Relaxed point defects in BaSn2O5 (Pnma)

Each is one defect in a periodic cell, named by the atoms that it adds and removes. Nearby atoms may have rearranged, and its site needn't be the most stable one. Unless it was free, the lattice is the bulk crystal's, which may come from another functional.

O in place of one Ba atom (Ba11O61Sn24, charge -1, atomic moments summing to 0.8 μB), loosely relaxed in r2SCAN:
96
Lattice="-10.3255 0 0 0 0 -11.3356 0 -12.3064 0" pbc="T T T"
O -6.125 -11.282 -11
O -6.134 -7.181 -11.026
O -6.132 -3.076 -11.034
O -9.061 -11.676 -10.757
O -1.262 -1.263 -10.656
O -1.245 -8.999 -10.645
Sn -6.242 -9.218 -10.518
Sn -6.279 -5.127 -10.543
O -1.202 -5.116 -10.533
Sn -6.26 -1.037 -10.513
O -3.147 -11.28 -10.274
O -3.324 -7.163 -10.213
O -3.336 -3.094 -10.209
Sn -2.988 -5.127 -9.761
Sn -2.923 -9.237 -9.743
Ba -9.909 -7.235 -9.662
Ba -9.906 -3.012 -9.664
Sn -2.932 -1.018 -9.746
O -7.827 -5.123 -9.287
O -7.73 -8.992 -9.244
O -7.687 -1.363 -9.194
O -4.859 -9.293 -9.101
O -4.93 -5.131 -9.1
O -4.864 -0.951 -9.106
O -10.052 -9.233 -7.91
O -10.064 -5.129 -7.912
O -10.045 -1.014 -7.908
O -2.673 -9.231 -7.692
O -2.689 -5.131 -7.711
O -2.674 -1.03 -7.695
Ba -4.823 -7.196 -7.373
Ba -4.845 -3.057 -7.38
Ba -4.77 -11.281 -7.309
Sn -8.147 -9.268 -7.264
Sn -8.138 -5.13 -7.234
Sn -8.142 -1.004 -7.245
O -8.322 -11.285 -6.665
O -8.375 -7.183 -6.734
O -8.374 -3.081 -6.721
Sn -1.081 -9.251 -6.491
O -6.355 -9.244 -6.468
O -6.345 -5.134 -6.464
Sn -1.112 -5.131 -6.487
Sn -1.082 -1.006 -6.495
O -6.351 -1.01 -6.447
O -0.951 -11.283 -5.956
O -0.976 -7.183 -6.016
O -0.975 -3.077 -6.018
O -9.388 -9.238 -5.281
O -9.405 -5.133 -5.312
O -9.389 -1.024 -5.279
O -3.984 -11.281 -4.853
Sn -9.248 -7.186 -4.864
O -4.02 -7.193 -4.894
Sn -9.25 -3.078 -4.858
O -4.021 -3.068 -4.902
Sn -9.237 -11.284 -4.827
O -1.959 -9.234 -4.581
O -2.001 -5.13 -4.601
O -1.962 -1.025 -4.585
Sn -2.188 -11.282 -4.091
Sn -2.223 -7.182 -4.133
Sn -2.227 -3.078 -4.137
Ba -5.542 -9.223 -4.026
Ba -5.547 -5.129 -4.006
Ba -5.535 -1.036 -4.017
O -7.68 -7.179 -3.624
O -7.681 -3.083 -3.621
O -7.701 -11.282 -3.527
O -0.253 -11.282 -3.366
O -0.301 -7.161 -3.434
O -0.306 -3.097 -3.433
O -5.347 -11.278 -2.264
O -5.454 -3.057 -2.251
O -5.454 -7.206 -2.247
O -2.542 -7.188 -2.075
O -2.546 -3.069 -2.079
O -2.472 -11.288 -2.043
Sn -7.227 -11.282 -1.557
Ba -0.462 -9.177 -1.642
Sn -7.381 -7.18 -1.58
Ba -0.422 -5.126 -1.641
Sn -7.379 -3.078 -1.579
Ba -0.458 -1.079 -1.646
O -7.183 -9.269 -1.068
O -7.14 -5.13 -1.102
O -7.18 -0.987 -1.07
Sn -4.016 -11.284 -0.794
O -9.172 -7.181 -0.828
Sn -4.083 -7.185 -0.803
O -9.17 -3.069 -0.829
Sn -4.086 -3.07 -0.803
O -9.163 -11.261 -0.717
O -4.262 -9.239 -0.364
O -4.243 -5.129 -0.378
O -4.262 -1.018 -0.366

O in place of one Ba atom (Ba11O61Sn24, charge -3, atomic moments summing to 0.8 μB), loosely relaxed in r2SCAN:
96
Lattice="-10.3255 0 0 0 0 -11.3356 0 -12.3064 0" pbc="T T T"
O -6.024 -11.334 -11.082
O -6.035 -7.184 -11.05
O -6.109 -3.11 -11.036
O -1.148 -9.065 -10.575
O -1.185 -5.074 -10.561
O -1.247 -1.284 -10.637
Sn -6.275 -5.172 -10.531
Sn -6.266 -1.039 -10.532
O -3.131 -11.319 -10.302
Sn -6.54 -9.352 -10.251
O -3.201 -7.17 -10.251
O -3.309 -3.101 -10.227
Sn -2.92 -9.266 -9.829
Sn -2.973 -5.131 -9.787
Sn -2.953 -1.036 -9.773
Ba -9.986 -7.159 -9.643
Ba -9.892 -3.04 -9.641
O -7.818 -5.037 -9.268
O -4.842 -9.256 -9.233
O -7.717 -1.4 -9.244
O -7.567 -8.113 -9.053
O -4.903 -5.144 -9.105
O -4.877 -1.002 -9.12
O -7.283 -10.664 -8.864
O -10.03 -9.226 -7.947
O -10.066 -5.13 -7.892
O -10.057 -1.01 -7.935
O -2.654 -9.23 -7.767
O -2.669 -5.132 -7.738
O -2.675 -1.077 -7.735
Ba -4.827 -11.269 -7.405
Sn -8.092 -9.351 -7.444
Ba -4.877 -7.227 -7.433
Ba -4.86 -3.068 -7.382
Sn -8.153 -0.936 -7.299
Sn -8.142 -5.162 -7.21
O -8.381 -3.078 -6.729
O -8.4 -11.29 -6.578
O -8.386 -7.188 -6.647
Sn -1.077 -9.262 -6.521
O -6.377 -9.24 -6.457
O -6.339 -5.137 -6.459
Sn -1.121 -5.141 -6.473
O -6.372 -1.005 -6.484
Sn -1.095 -1.014 -6.517
O -1.052 -11.293 -6.019
O -1.031 -7.19 -6.035
O -0.997 -3.087 -6.037
O -9.438 -5.135 -5.278
O -9.46 -1.033 -5.287
O -9.556 -9.252 -5.248
O -4.075 -11.315 -4.9
O -4.058 -7.172 -4.931
Sn -9.276 -3.07 -4.877
O -4.056 -3.096 -4.898
Sn -9.284 -11.273 -4.795
Sn -9.268 -7.234 -4.838
O -2.074 -9.249 -4.628
O -2.016 -5.131 -4.598
O -2.034 -1.044 -4.644
Sn -2.273 -11.309 -4.147
Ba -5.573 -9.245 -4.055
Sn -2.266 -7.2 -4.145
Sn -2.255 -3.072 -4.135
Ba -5.581 -5.17 -3.997
Ba -5.605 -1.032 -4.031
O -7.699 -11.276 -3.583
O -7.728 -7.252 -3.556
O -7.716 -3.088 -3.618
O -0.363 -11.305 -3.42
O -0.346 -7.201 -3.435
O -0.33 -3.066 -3.441
O -5.45 -11.257 -2.287
O -5.469 -7.265 -2.27
O -5.467 -3.091 -2.272
O -2.561 -11.424 -2.108
O -2.585 -7.082 -2.107
O -2.563 -3.106 -2.087
Ba -0.444 -5.139 -1.698
Ba -0.438 -9.273 -1.633
Sn -7.385 -3.105 -1.573
Ba -0.369 -1.006 -1.619
Sn -7.347 -11.284 -1.543
Sn -7.366 -7.237 -1.506
O -7.135 -5.159 -1.102
O -7.159 -1.047 -1.086
O -9.189 -11.272 -0.934
O -7.164 -9.267 -0.892
Sn -4.087 -11.284 -0.826
O -9.186 -7.193 -0.802
Sn -4.111 -7.231 -0.802
O -9.178 -3.123 -0.82
Sn -4.105 -3.093 -0.816
O -3.883 -9.259 -0.491
O -4.221 -5.142 -0.377
O -4.237 -1.051 -0.378

O in place of one Ba atom (Ba11O61Sn24, charge +3, atomic moments summing to 0.8 μB), loosely relaxed in r2SCAN:
96
Lattice="-10.3255 0 0 0 0 -11.3356 0 -12.3064 0" pbc="T T T"
O -6.11 -11.282 -11.03
O -6.101 -7.201 -11.048
O -6.078 -3.033 -11.045
O -9.695 -11.851 -10.855
O -1.372 -8.931 -10.634
Sn -6.23 -5.119 -10.569
O -1.135 -5.119 -10.563
Sn -6.317 -9.226 -10.531
Sn -6.321 -1.018 -10.526
O -1.171 -0.934 -10.55
O -3.156 -7.22 -10.267
O -3.085 -2.991 -10.288
O -0.443 -11.915 -10.217
O -3.123 -11.255 -10.218
Sn -2.906 -5.105 -9.786
Sn -3.089 -9.249 -9.656
Ba -9.85 -7.153 -9.674
Ba -9.848 -3.105 -9.673
Sn -3.07 -0.986 -9.697
O -7.834 -9.04 -9.31
O -7.767 -5.11 -9.302
O -7.828 -1.215 -9.294
O -4.838 -5.119 -9.156
O -4.992 -9.257 -9.051
O -4.972 -0.972 -9.077
O -10.145 -9.236 -7.985
O -10.02 -5.128 -7.922
O -10.09 -1.034 -7.945
O -2.73 -9.24 -7.67
O -2.644 -5.125 -7.744
O -2.692 -1.002 -7.712
Ba -4.811 -7.137 -7.351
Ba -4.811 -3.096 -7.361
Ba -4.831 -11.282 -7.278
Sn -8.242 -9.269 -7.349
Sn -8.181 -1.005 -7.308
Sn -8.098 -5.126 -7.246
O -8.325 -7.204 -6.791
O -8.32 -3.067 -6.774
O -8.242 -11.278 -6.718
Sn -1.106 -9.251 -6.496
O -6.444 -9.229 -6.486
O -6.311 -5.134 -6.463
Sn -1.082 -5.13 -6.499
O -6.383 -1.014 -6.492
Sn -1.094 -1.006 -6.494
O -0.9 -11.284 -5.961
O -0.935 -7.186 -6.035
O -0.948 -3.072 -6.039
O -9.373 -9.247 -5.373
O -9.338 -5.138 -5.356
O -9.355 -1.011 -5.335
Sn -9.205 -11.277 -4.867
O -3.931 -11.283 -4.875
Sn -9.209 -7.194 -4.898
O -3.984 -7.172 -4.897
Sn -9.198 -3.078 -4.902
O -3.986 -3.082 -4.912
O -1.927 -9.235 -4.578
O -1.944 -5.135 -4.602
O -1.91 -1.022 -4.569
Sn -2.19 -3.089 -4.158
Sn -2.144 -11.275 -4.084
Ba -5.467 -9.192 -4.06
Sn -2.185 -7.181 -4.14
Ba -5.468 -1.06 -4.063
Ba -5.51 -5.121 -3.981
O -7.645 -7.196 -3.655
O -7.653 -11.287 -3.555
O -7.643 -3.062 -3.646
O -0.254 -7.186 -3.456
O -0.253 -3.115 -3.477
O -0.175 -11.274 -3.363
O -5.208 -11.273 -2.304
O -5.436 -7.263 -2.251
O -5.424 -2.982 -2.248
O -2.493 -7.253 -2.073
O -2.48 -3.006 -2.086
O -2.348 -11.26 -2.008
Ba -0.361 -1.135 -1.824
Ba -0.338 -9.147 -1.727
Ba -0.406 -5.137 -1.702
Sn -7.06 -11.281 -1.646
Sn -7.363 -7.154 -1.62
Sn -7.355 -3.085 -1.613
O -7.352 -9.358 -1.058
O -7.054 -5.118 -1.137
O -7.295 -0.91 -1.077
Sn -3.914 -11.26 -0.802
O -9.134 -7.155 -0.838
Sn -4.05 -7.2 -0.826
O -9.137 -3.075 -0.84
Sn -4.033 -3.039 -0.83
O -4.154 -5.116 -0.377
O -4.269 -9.254 -0.303
O -4.159 -0.974 -0.314

O in place of one Sn atom (Ba12O61Sn23, charge +2), loosely relaxed in r2SCAN:
96
Lattice="-10.3255 0 0 0 0 -11.3356 0 -12.3064 0" pbc="T T T"
O -5.865 -11.294 -11.167
O -6.158 -7.3 -11.004
O -6.072 -3.118 -10.899
Sn -6.173 -9.363 -10.55
Sn -6.271 -0.974 -10.601
O -1.111 -9.242 -10.501
Sn -6.249 -5.162 -10.468
O -1.16 -5.184 -10.512
O -1.124 -1.043 -10.526
O -3.094 -11.291 -10.265
O -3.216 -7.236 -10.24
O -3.192 -3.09 -10.237
Sn -2.95 -5.156 -9.759
Sn -2.943 -1.032 -9.789
Ba -9.923 -11.307 -9.651
Sn -2.909 -9.268 -9.74
Ba -9.903 -7.169 -9.647
Ba -9.962 -3.114 -9.622
O -7.787 -9.393 -9.356
O -7.791 -0.877 -9.269
O -7.823 -5.174 -9.248
O -4.841 -9.325 -9.084
O -4.87 -5.184 -9.067
O -4.888 -0.969 -9.146
O -10.04 -9.285 -7.915
O -10.062 -5.139 -7.871
O -10.041 -0.976 -7.873
O -2.646 -9.303 -7.683
O -2.67 -5.111 -7.707
O -2.663 -0.962 -7.716
Ba -4.77 -7.201 -7.368
Ba -4.786 -3.066 -7.367
Ba -4.754 -11.328 -7.292
Sn -8.105 -9.246 -7.279
Sn -8.131 -5.133 -7.208
Sn -8.097 -1.019 -7.231
O -8.353 -11.272 -6.727
O -8.39 -7.205 -6.747
O -8.392 -3.064 -6.721
O -6.323 -9.261 -6.499
Sn -1.083 -9.235 -6.459
O -6.337 -5.132 -6.462
Sn -1.124 -5.115 -6.46
Sn -1.112 -1.025 -6.47
O -6.318 -1.008 -6.428
O -1.017 -7.2 -6.006
O -1 -3.043 -5.996
O -0.943 -11.285 -5.919
O -9.45 -9.221 -5.32
O -9.434 -5.13 -5.303
O -9.347 -1.011 -5.26
Sn -9.307 -11.262 -4.919
Sn -9.273 -7.175 -4.863
O -4.037 -7.185 -4.895
Sn -9.274 -3.083 -4.828
O -4.071 -2.976 -4.845
O -2.061 -9.329 -4.566
O -2.029 -5.109 -4.588
O -2.021 -0.936 -4.579
Sn -2.261 -7.17 -4.123
Sn -2.288 -3.051 -4.076
O -4.15 -11.345 -4.031
Ba -5.662 -9.047 -4.001
Ba -5.56 -5.095 -4.015
Sn -2.07 -11.3 -3.886
Ba -5.864 -1.166 -3.86
O -7.584 -11.012 -3.762
O -7.719 -7.136 -3.614
O -7.769 -3.137 -3.523
O -0.341 -7.188 -3.449
O -0.356 -3.045 -3.43
O -0.115 -11.276 -3.293
O -4.913 -11.254 -2.731
O -7.729 -11.306 -2.354
O -5.489 -7.135 -2.217
O -5.505 -3.161 -2.181
O -2.568 -7.212 -2.075
O -2.543 -3.088 -2.029
O -2.279 -11.323 -1.86
Ba -0.55 -9.101 -1.659
Ba -0.482 -5.134 -1.662
O -8.182 -10.153 -1.612
Sn -7.415 -7.097 -1.572
Ba -0.261 -1.151 -1.622
Sn -7.431 -3.124 -1.444
O -7.052 -9.28 -1.291
O -7.168 -5.153 -0.976
O -7.3 -1.152 -0.982
Sn -3.994 -11.317 -0.811
O -9.185 -7.291 -0.81
Sn -4.101 -7.202 -0.791
Sn -4.107 -3.107 -0.777
O -9.258 -3.23 -0.745
O -4.214 -9.26 -0.411
O -4.181 -1.043 -0.41
O -4.213 -5.172 -0.313

O in place of one Sn atom (Ba12O61Sn23, charge -2), loosely relaxed in r2SCAN:
96
Lattice="-10.3255 0 0 0 0 -11.3356 0 -12.3064 0" pbc="T T T"
O -6.051 -7.152 -11.006
O -6.062 -3.088 -11.022
O -6.191 -11.275 -10.915
O -1.158 -9.221 -10.582
O -1.162 -5.129 -10.569
O -1.166 -1.041 -10.589
Sn -6.254 -9.184 -10.471
Sn -6.238 -5.122 -10.537
Sn -6.255 -1.055 -10.507
O -3.182 -11.282 -10.303
O -3.199 -7.19 -10.264
O -3.203 -3.069 -10.27
Sn -2.94 -5.131 -9.781
Sn -2.912 -9.237 -9.742
Sn -2.92 -1.022 -9.747
Ba -9.914 -11.288 -9.624
Ba -9.919 -7.193 -9.629
Ba -9.914 -3.067 -9.647
O -7.78 -8.925 -9.258
O -7.804 -5.127 -9.315
O -7.777 -1.318 -9.284
O -4.845 -9.255 -9.09
O -4.869 -5.122 -9.11
O -4.855 -1.004 -9.106
O -10.05 -9.274 -7.966
O -10.052 -0.998 -7.979
O -10.052 -5.131 -7.928
O -2.594 -9.149 -7.716
O -2.654 -5.14 -7.74
O -2.604 -1.113 -7.72
O -7.945 -11.289 -7.58
Ba -4.878 -11.286 -7.298
Ba -4.761 -7.203 -7.335
Sn -8.096 -5.138 -7.258
Ba -4.773 -3.056 -7.338
Sn -8.132 -9.31 -7.199
Sn -8.127 -0.964 -7.22
O -8.348 -7.152 -6.813
O -8.332 -3.122 -6.828
O -6.294 -5.14 -6.478
Sn -1.091 -5.136 -6.488
Sn -1 -0.992 -6.46
Sn -0.996 -9.279 -6.447
O -6.328 -9.184 -6.416
O -6.337 -1.077 -6.396
O -1.3 -11.29 -6.11
O -1.01 -7.172 -6.036
O -1.021 -3.097 -6.046
O -9.408 -1.136 -5.469
O -9.406 -9.162 -5.435
O -9.388 -5.135 -5.342
Sn -9.223 -7.21 -4.913
Sn -9.216 -3.073 -4.927
O -4.013 -3.031 -4.852
O -4.082 -11.288 -4.8
O -4.019 -7.218 -4.847
O -1.936 -9.239 -4.551
O -2.018 -5.133 -4.603
O -1.913 -1.02 -4.54
Sn -2.21 -11.281 -4.204
Sn -2.201 -7.192 -4.132
Sn -2.192 -3.075 -4.142
Ba -5.625 -9.218 -3.998
Ba -5.54 -5.135 -4.022
Ba -5.578 -1.043 -3.986
O -9.174 -11.651 -3.803
O -7.679 -7.134 -3.619
O -7.669 -3.09 -3.634
O -0.272 -7.147 -3.461
O -0.264 -3.116 -3.471
O -0.195 -11.232 -3.3
O -8.128 -10.757 -3.309
O -5.436 -3.085 -2.255
O -5.534 -11.268 -2.212
O -5.442 -7.185 -2.248
O -2.499 -11.275 -2.136
O -2.508 -7.184 -2.068
O -2.509 -3.073 -2.078
Ba -0.325 -9.188 -1.691
Ba -0.391 -5.124 -1.699
Ba -0.372 -1.042 -1.72
Sn -7.37 -7.162 -1.576
Sn -7.369 -3.082 -1.59
Sn -7.412 -11.254 -1.393
O -7.1 -5.123 -1.096
O -7.126 -1.031 -1.08
O -7.148 -9.198 -1.006
Sn -4.05 -11.275 -0.86
Sn -4.063 -7.189 -0.816
O -9.154 -7.139 -0.798
O -9.153 -3.094 -0.814
Sn -4.061 -3.07 -0.821
O -9.216 -11.331 -0.695
O -4.223 -9.245 -0.367
O -4.182 -5.128 -0.373
O -4.226 -1.007 -0.384

O in place of one Sn atom (Ba12O61Sn23, charge -4), loosely relaxed in r2SCAN:
96
Lattice="-10.3255 0 0 0 0 -11.3356 0 -12.3064 0" pbc="T T T"
O -6.054 -7.15 -10.994
O -6.02 -3.115 -10.962
O -6.162 -11.279 -10.86
O -1.18 -9.228 -10.622
O -1.157 -5.132 -10.572
O -1.163 -1.004 -10.644
Sn -6.263 -9.203 -10.474
Sn -6.234 -5.128 -10.528
Sn -6.244 -1.065 -10.406
O -3.186 -7.166 -10.269
O -3.165 -3.087 -10.26
O -3.204 -11.274 -10.163
Sn -2.935 -5.129 -9.772
Ba -9.923 -11.267 -9.666
Sn -2.92 -9.204 -9.739
Ba -9.942 -7.206 -9.656
Ba -9.951 -3.023 -9.67
Sn -2.894 -1.04 -9.742
O -7.787 -8.901 -9.256
O -7.804 -5.126 -9.308
O -7.77 -1.383 -9.205
O -4.862 -9.221 -9.069
O -4.863 -5.135 -9.097
O -4.829 -1.015 -9.039
O -10.067 -9.272 -7.966
O -10.07 -0.961 -7.976
O -10.051 -5.108 -7.947
O -2.594 -9.012 -7.736
O -2.645 -5.117 -7.736
O -2.58 -1.228 -7.738
O -7.968 -11.273 -7.621
Ba -4.81 -11.265 -7.284
Ba -4.799 -7.19 -7.311
Sn -8.114 -5.114 -7.255
Ba -4.787 -3.058 -7.318
Sn -8.142 -9.306 -7.197
Sn -8.15 -0.934 -7.188
O -8.342 -7.138 -6.812
O -8.336 -3.097 -6.786
O -6.316 -5.12 -6.47
Sn -1.076 -5.111 -6.491
Sn -1.025 -9.282 -6.444
O -6.337 -9.19 -6.405
O -6.332 -1.041 -6.425
Sn -1.021 -0.952 -6.445
O -1.49 -11.27 -6.251
O -0.98 -7.136 -6.056
O -0.986 -3.093 -6.045
O -9.441 -1.084 -5.455
O -9.424 -9.149 -5.447
O -9.385 -5.118 -5.342
Sn -9.25 -7.198 -4.922
O -4.055 -3.128 -4.854
Sn -9.239 -3.03 -4.903
O -4.116 -11.249 -4.77
O -4.065 -7.111 -4.848
O -2.063 -9.158 -4.643
O -1.982 -5.115 -4.598
O -2.052 -1.06 -4.627
Sn -2.261 -11.262 -4.158
Sn -2.236 -7.16 -4.154
Sn -2.232 -3.067 -4.146
Ba -5.614 -5.11 -3.982
Ba -5.619 -0.987 -3.99
Ba -5.638 -9.251 -3.945
O -7.71 -7.152 -3.612
O -7.706 -3.161 -3.598
O -0.446 -11.224 -3.514
O -7.738 -10.931 -3.534
O -0.3 -7.144 -3.472
O -0.298 -3.082 -3.465
O -8.002 -0.099 -3.18
O -5.453 -7.175 -2.239
O -5.458 -3.028 -2.224
O -5.465 -11.325 -2.127
O -2.533 -7.17 -2.084
O -2.54 -3.1 -2.084
O -2.567 -11.269 -2.002
Ba -0.251 -0.878 -1.904
Ba -0.349 -9.299 -1.845
Ba -0.41 -5.113 -1.721
Sn -7.38 -7.178 -1.565
Sn -7.381 -3.053 -1.551
Sn -7.385 -11.324 -1.49
O -7.093 -5.117 -1.09
O -7.099 -9.207 -1.028
O -7.155 -1.07 -0.865
Sn -4.069 -7.185 -0.813
O -9.168 -7.139 -0.804
O -9.175 -3.117 -0.809
Sn -4.067 -3.061 -0.802
Sn -4.063 -11.287 -0.736
O -9.165 -11.199 -0.722
O -4.182 -5.126 -0.368
O -4.226 -9.223 -0.312
O -4.206 -1.033 -0.284

O in place of one Sn atom (Ba12O61Sn23, charge -1, atomic moments summing to 0.9 μB), loosely relaxed in r2SCAN:
96
Lattice="-10.3255 0 0 0 0 -11.3356 0 -12.3064 0" pbc="T T T"
O -6.051 -7.154 -11.001
O -6.061 -3.087 -11.016
O -6.263 -11.275 -10.851
O -1.146 -9.242 -10.578
O -1.166 -5.13 -10.555
O -1.159 -1.019 -10.616
Sn -6.249 -9.175 -10.461
Sn -6.247 -5.121 -10.526
Sn -6.251 -1.065 -10.493
O -3.167 -11.281 -10.295
O -3.192 -7.193 -10.254
O -3.194 -3.063 -10.263
Sn -2.947 -5.13 -9.773
Ba -9.825 -11.285 -9.68
Sn -2.898 -9.236 -9.727
Sn -2.904 -1.022 -9.743
Ba -9.922 -7.194 -9.616
Ba -9.922 -3.07 -9.637
O -7.788 -8.94 -9.262
O -7.819 -5.12 -9.31
O -7.795 -1.298 -9.294
O -4.835 -9.249 -9.092
O -4.877 -5.12 -9.102
O -4.845 -1.011 -9.108
O -10.065 -9.306 -7.961
O -10.08 -0.961 -7.991
O -10.077 -5.133 -7.912
O -2.604 -9.175 -7.694
O -2.673 -5.154 -7.729
O -2.618 -1.088 -7.709
O -7.981 -11.289 -7.518
Ba -4.969 -11.287 -7.337
Ba -4.766 -7.195 -7.33
Sn -8.115 -5.138 -7.256
Ba -4.782 -3.058 -7.327
Sn -8.147 -9.304 -7.199
Sn -8.158 -0.972 -7.229
O -8.386 -7.149 -6.806
O -8.378 -3.128 -6.823
O -6.317 -5.139 -6.466
Sn -1.117 -5.141 -6.475
Sn -1.016 -0.997 -6.455
Sn -1.003 -9.283 -6.431
O -6.349 -9.158 -6.415
O -6.373 -1.105 -6.406
O -1.316 -11.292 -6.043
O -1.044 -7.189 -6.006
O -1.072 -3.091 -6.027
O -9.463 -1.151 -5.481
O -9.427 -9.163 -5.427
O -9.427 -5.137 -5.324
Sn -9.235 -7.2 -4.904
Sn -9.243 -3.088 -4.921
O -4.238 -11.291 -4.848
O -4.015 -7.235 -4.843
O -4.033 -3.001 -4.839
O -2.047 -5.131 -4.59
O -1.916 -9.289 -4.476
O -1.91 -0.981 -4.483
Sn -2.395 -11.291 -4.276
Sn -2.208 -7.188 -4.115
Sn -2.218 -3.072 -4.129
O -8.908 -11.61 -3.958
Ba -5.623 -9.168 -3.99
Ba -5.537 -5.126 -4.025
Ba -5.657 -1.057 -3.976
O -7.696 -7.162 -3.608
O -7.704 -3.073 -3.621
O -10.038 -11.107 -3.501
O -7.75 -10.978 -3.451
O -0.288 -3.106 -3.465
O -0.281 -7.149 -3.449
O -5.458 -11.26 -2.17
O -2.413 -11.285 -2.202
O -5.452 -7.158 -2.232
O -5.453 -3.091 -2.243
O -2.514 -7.183 -2.056
O -2.514 -3.072 -2.065
Ba -0.384 -9.155 -1.69
Ba -0.41 -5.121 -1.685
Ba -0.403 -1.069 -1.731
Sn -7.38 -7.159 -1.565
Sn -7.382 -3.086 -1.576
Sn -7.327 -11.255 -1.337
O -7.135 -5.121 -1.075
O -7.111 -1.025 -1.069
O -7.128 -9.204 -1.01
O -9.216 -11.307 -0.882
Sn -3.952 -11.275 -0.866
O -9.169 -7.167 -0.796
Sn -4.067 -7.186 -0.802
O -9.174 -3.061 -0.817
Sn -4.067 -3.068 -0.812
O -4.19 -9.255 -0.374
O -4.191 -5.125 -0.359
O -4.201 -0.994 -0.387

O in place of one Sn atom (Ba12O61Sn23, charge -3, atomic moments summing to 0.8 μB), loosely relaxed in r2SCAN:
96
Lattice="-10.3255 0 0 0 0 -11.3356 0 -12.3064 0" pbc="T T T"
O -6.061 -7.148 -10.997
O -6.047 -3.115 -10.986
O -6.17 -11.282 -10.877
O -1.174 -9.25 -10.606
O -1.162 -5.13 -10.563
O -1.172 -1.003 -10.607
Sn -6.252 -9.177 -10.457
Sn -6.251 -5.13 -10.536
Sn -6.246 -1.09 -10.438
O -3.19 -7.18 -10.267
O -3.187 -3.077 -10.262
O -3.235 -11.279 -10.194
Sn -2.942 -5.129 -9.778
Sn -2.915 -9.225 -9.734
Ba -9.934 -7.215 -9.65
Ba -9.933 -3.033 -9.654
Sn -2.911 -1.027 -9.733
Ba -9.894 -11.28 -9.641
O -7.81 -5.115 -9.31
O -7.78 -8.926 -9.246
O -7.775 -1.328 -9.229
O -4.853 -9.231 -9.061
O -4.873 -5.136 -9.11
O -4.846 -1.02 -9.05
O -10.056 -9.281 -7.966
O -10.056 -0.97 -7.962
O -10.051 -5.119 -7.941
O -2.595 -9.053 -7.726
O -2.656 -5.122 -7.74
O -2.594 -1.187 -7.724
O -7.963 -11.277 -7.551
Ba -4.832 -11.275 -7.279
Ba -4.782 -7.183 -7.322
Sn -8.112 -5.121 -7.253
Ba -4.785 -3.076 -7.327
Sn -8.138 -9.308 -7.176
Sn -8.138 -0.94 -7.167
O -8.342 -7.141 -6.807
O -8.334 -3.103 -6.793
O -6.308 -5.129 -6.479
Sn -1.083 -5.122 -6.498
Sn -1.014 -9.28 -6.445
O -6.329 -9.179 -6.387
O -6.326 -1.062 -6.379
Sn -1.016 -0.964 -6.441
O -1.415 -11.275 -6.194
O -0.986 -7.141 -6.05
O -0.992 -3.104 -6.043
O -9.434 -9.147 -5.448
O -9.444 -1.096 -5.444
O -9.373 -5.122 -5.334
Sn -9.243 -7.195 -4.919
O -4.038 -3.155 -4.861
Sn -9.235 -3.046 -4.909
O -4.066 -11.259 -4.783
O -4.046 -7.114 -4.849
O -2.037 -9.168 -4.619
O -1.968 -5.126 -4.595
O -2.058 -1.074 -4.617
Sn -2.199 -11.27 -4.164
Sn -2.214 -7.163 -4.155
Sn -2.21 -3.088 -4.158
Ba -5.51 -9.203 -3.979
Ba -5.62 -5.126 -3.996
Ba -5.45 -1.053 -3.99
O -7.911 -10.716 -3.573
O -7.7 -7.176 -3.615
O -7.693 -3.079 -3.612
O -0.285 -7.148 -3.462
O -0.284 -3.099 -3.459
O -7.886 -12.075 -3.405
O -0.404 -11.273 -3.434
O -5.543 -11.284 -2.174
O -5.462 -7.179 -2.231
O -5.46 -3.07 -2.227
O -2.54 -7.187 -2.088
O -2.544 -3.07 -2.091
O -2.625 -11.292 -2.038
Ba -0.394 -9.295 -1.811
Ba -0.397 -0.947 -1.816
Ba -0.41 -5.126 -1.696
Sn -7.392 -7.187 -1.569
Sn -7.39 -3.065 -1.569
Sn -7.379 -11.3 -1.377
O -7.12 -5.126 -1.096
O -7.136 -9.218 -0.994
O -7.136 -1.053 -0.951
O -9.199 -11.272 -0.765
Sn -4.106 -11.282 -0.762
O -9.175 -7.16 -0.805
Sn -4.07 -7.186 -0.81
O -9.176 -3.094 -0.81
Sn -4.069 -3.07 -0.805
O -4.184 -5.129 -0.372
O -4.258 -9.229 -0.323
O -4.252 -1.028 -0.313
